Relaxed crystal structures

Co2NiAl3 (Cmcm), relaxed in r2SCAN:
{"group": "Cmcm", "cell": {"a": 4.031, "b": 12.09, "c": 5.701}, "sites": [["Ni", "4c", 0, 0.1677, 0.25], ["Co", "4c", 0, 0.5003, 0.25], ["Co", "4c", 0, 0.8317, 0.25], ["Al", "4a", 0, 0, 0], ["Al", "8f", 0, 0.3352, 0.0017]]}

Ni3Ga2Al (Cmcm), relaxed in r2SCAN:
{"group": "Cmcm", "cell": {"a": 4.069, "b": 12.21, "c": 5.723}, "sites": [["Al", "4c", 0, 0.1671, 0.25], ["Ga", "4c", 0, 0.5018, 0.25], ["Ga", "4c", 0, 0.831, 0.25], ["Ni", "4a", 0, 0, 0], ["Ni", "8f", 0, 0.3344, 0.0023]]}

Ni3Al2Si (Cmcm), relaxed in r2SCAN:
{"group": "Cmcm", "cell": {"a": 3.992, "b": 12.011, "c": 5.679}, "sites": [["Si", "4c", 0, 0.1657, 0.25], ["Al", "4c", 0, 0.4994, 0.25], ["Al", "4c", 0, 0.8355, 0.25], ["Ni", "4a", 0, 0, 0], ["Ni", "8f", 0, 0.3291, -0.007]]}

Ni3Al2Ge (Cmcm), relaxed in r2SCAN:
{"group": "Cmcm", "cell": {"a": 4.051, "b": 12.173, "c": 5.75}, "sites": [["Ge", "4c", 0, 0.1659, 0.25], ["Al", "4c", 0, 0.4975, 0.25], ["Al", "4c", 0, 0.8362, 0.25], ["Ni", "4a", 0, 0, 0], ["Ni", "8f", 0, 0.3319, -0.0039]]}

Ni3BeAlSi (Cmcm), relaxed in r2SCAN:
{"group": "Cmcm", "cell": {"a": 3.906, "b": 11.674, "c": 5.508}, "sites": [["Si", "4c", 0, 0.1659, 0.25], ["Al", "4c", 0, 0.495, 0.25], ["Be", "4c", 0, 0.8381, 0.25], ["Ni", "4a", 0, 0, 0], ["Ni", "8f", 0, 0.3246, -0.005]]}

Ni12Al8Si4H (P1), no spin, relaxed in r2SCAN:
{"group": "P1", "cell": {"a": 6.376, "b": 6.956, "c": 6.974, "alpha": 70.28, "beta": 100.32, "gamma": 79.23}, "sites": [["Si", "1a", 0.3314, 0.0422, 0.2079], ["Si", "1a", 0.3292, 0.5389, 0.706], ["Si", "1a", 0.6547, 0.9582, 0.7754], ["Si", "1a", 0.6659, 0.4522, 0.2913], ["Al", "1a", 0.9991, 0.8699, 0.3802], ["Al", "1a", 0.997, 0.3771, 0.8696], ["Al", "1a", -0.0006, 0.1235, 0.6216], ["Al", "1a", 0.0027, 0.6179, 0.1245], ["Al", "1a", 0.6677, 0.6994, 0.5425], ["Al", "1a", 0.6691, 0.2093, 0.0361], ["Al", "1a", 0.3261, 0.2885, 0.4526], ["Al", "1a", 0.325, 0.7866, 0.9498], ["Ni", "1a", 0.0213, 0.0055, 0.998], ["Ni", "1a", 0.0008, 0.4974, 0.4961], ["Ni", "1a", -0.0054, 0.2451, 0.2474], ["Ni", "1a", -0.0141, 0.7521, 0.7505], ["Ni", "1a", 0.6408, 0.82, 0.1682], ["Ni", "1a", 0.6546, 0.3223, 0.6604], ["Ni", "1a", 0.3428, 0.1633, 0.8376], ["Ni", "1a", 0.3362, 0.6633, 0.3378], ["Ni", "1a", 0.6579, 0.0872, 0.4093], ["Ni", "1a", 0.6601, 0.5924, 0.9163], ["Ni", "1a", 0.3375, 0.9069, 0.5755], ["Ni", "1a", 0.342, 0.4085, 0.0775], ["H", "1a", 0.8412, 0.908, 0.0979]]}

Ni3Al2Si (Cmmm), relaxed in r2SCAN:
{"group": "Cmmm", "cell": {"a": 3.974, "b": 11.942, "c": 5.774}, "sites": [["Ni", "4k", 0, 0, 0.2571], ["Ni", "8n", 0, 0.3272, 0.2722], ["Al", "2b", 0.5, 0, 0], ["Al", "2c", 0.5, 0, 0.5], ["Al", "4i", 0, 0.167, 0], ["Si", "4j", 0, 0.1612, 0.5]]}

Ni3Al2Si (P212121), relaxed in r2SCAN:
{"group": "P2_12_12_1", "cell": {"a": 4.519, "b": 4.548, "c": 13.564}, "sites": [["Ni", "4a", 0.0941, 0.1252, 0.2023], ["Ni", "4a", 0.0989, 0.08, 0.868], ["Ni", "4a", 0.1191, 0.1089, 0.5324], ["Al", "4a", 0.0874, 0.5777, 0.8023], ["Al", "4a", 0.1105, 0.6015, 0.4681], ["Si", "4a", 0.0881, 0.6082, 0.1344]]}
